Relaxed structures: P-31m BaSb2O6(11-20) on P-4m2 AlInAs2(001) [zincblende (100)]

2 cells of BaSb2O6(11-20) on 6 of AlInAs2(001), with [0001] along [110]; the film is strained by +1.7% and −4.6% in the plane and +1.8% along its normal. The learned potential PET-MAD placed the film on the substrate, for up to three pairs of terminations. DFT then relaxed up to 6 Å on each side of the interface, with the rest of the substrate held and the rest of the film rigid, and the same atoms of each slab alone.

The strained slab of P-31m BaSb2O6(11-20) alone (14 Ba, 84 O and 28 Sb atoms), relaxed in r2SCAN+rVV10:
126
Lattice="4.1398 4.1398 0 -12.4194 12.4194 0 0 0 32" pbc="T T F"
O 0.686 3.878 6.817
O -3.307 7.873 6.813
O -5.523 10.088 6.817
O -9.516 14.084 6.813
O -1.725 5.461 7.575
O -7.934 11.671 7.574
O 0.075 7.262 7.83
O -6.134 13.472 7.83
Ba 0.533 1.508 7.904
Sb 0.22 5.28 7.902
Sb -1.907 7.406 7.9
Ba -5.678 7.717 7.904
Sb -5.99 11.49 7.902
Sb -8.116 13.616 7.9
O 1.96 5.616 8.907
O -1.572 9.145 8.906
O -4.25 11.825 8.907
O -7.781 15.356 8.907
O -0.259 4.579 9.68
O -2.615 6.928 9.676
O -6.469 10.789 9.68
O -8.823 13.138 9.676
O 1.794 2.774 9.881
O -4.416 8.983 9.881
Ba -2.822 4.366 10.235
Ba -9.031 10.576 10.236
Sb 1.5 4.604 10.588
Sb -2.587 8.687 10.587
Sb -4.71 10.813 10.588
Sb -8.796 14.896 10.587
O 3.412 4.389 11.073
O -2.798 10.599 11.072
O 1.377 6.249 11.656
O -0.942 8.565 11.655
O -4.832 12.458 11.656
O -7.151 14.775 11.655
O 0.673 3.859 12.246
O -3.331 7.856 12.243
O -5.537 10.069 12.245
O -9.541 14.066 12.243
O -1.415 5.773 12.648
O -7.625 11.982 12.648
Ba 0.419 1.396 13.29
Sb 0.44 5.516 13.292
Ba -5.791 7.605 13.29
Sb -1.674 7.63 13.292
Sb -5.77 11.726 13.292
Sb -7.884 13.84 13.292
O 0.18 7.375 13.933
O -6.03 13.585 13.933
O -1.764 9.307 14.347
O -7.974 15.517 14.347
O 2.111 5.444 14.352
O -4.098 11.653 14.352
O -0.242 4.603 14.938
O -2.576 6.943 14.942
O -6.452 10.813 14.938
O -8.785 13.153 14.942
O 1.69 2.668 15.354
O -4.52 8.877 15.354
Ba -2.686 4.5 15.995
Sb 1.43 4.526 15.997
Sb -2.665 8.621 15.997
Ba -8.896 10.71 15.995
Sb -4.779 10.735 15.997
Sb -8.875 14.831 15.997
O 3.285 4.27 16.638
O -2.925 10.48 16.638
O 1.341 6.203 17.052
O -0.993 8.548 17.057
O -4.869 12.412 17.052
O -7.203 14.758 17.057
O 0.529 3.838 17.648
O -3.347 7.708 17.644
O -5.681 10.048 17.648
O -9.556 13.918 17.644
O -1.415 5.773 18.059
O -7.625 11.982 18.059
Ba 0.419 1.396 18.7
Sb 0.44 5.516 18.703
Ba -5.791 7.605 18.7
Sb -1.674 7.63 18.703
Sb -5.77 11.726 18.703
Sb -7.884 13.84 18.703
O 0.18 7.375 19.344
O -6.03 13.585 19.344
O 2.111 5.444 19.763
O -1.764 9.307 19.758
O -4.098 11.653 19.763
O -7.974 15.517 19.758
O -0.256 4.594 20.346
O -2.602 6.936 20.345
O -6.466 10.803 20.346
O -8.811 13.146 20.345
O 1.641 2.63 20.86
O -4.568 8.839 20.86
Sb 1.407 4.523 21.409
Sb -2.674 8.601 21.407
Sb -4.803 10.733 21.409
Sb -8.884 14.811 21.407
Ba -2.537 4.657 21.719
Ba -8.747 10.867 21.719
O 3.255 4.24 22.086
O -2.955 10.45 22.086
O 1.419 6.27 22.345
O -0.927 8.616 22.344
O -4.791 12.48 22.345
O -7.137 14.825 22.344
O 0.408 4.027 23.09
O -3.17 7.603 23.089
O -5.801 10.237 23.09
O -9.379 13.813 23.089
Ba 0.332 1.318 24.114
Sb 0.705 5.769 24.115
O -1.283 5.913 24.143
Ba -5.878 7.527 24.114
Sb -1.427 7.901 24.112
Sb -5.505 11.978 24.115
O -7.492 12.122 24.143
Sb -7.637 14.111 24.112
O 0.513 7.71 24.481
O -5.697 13.919 24.481
O 2.108 5.299 25.208
O -1.896 9.303 25.208
O -4.101 11.508 25.208
O -8.106 15.513 25.208
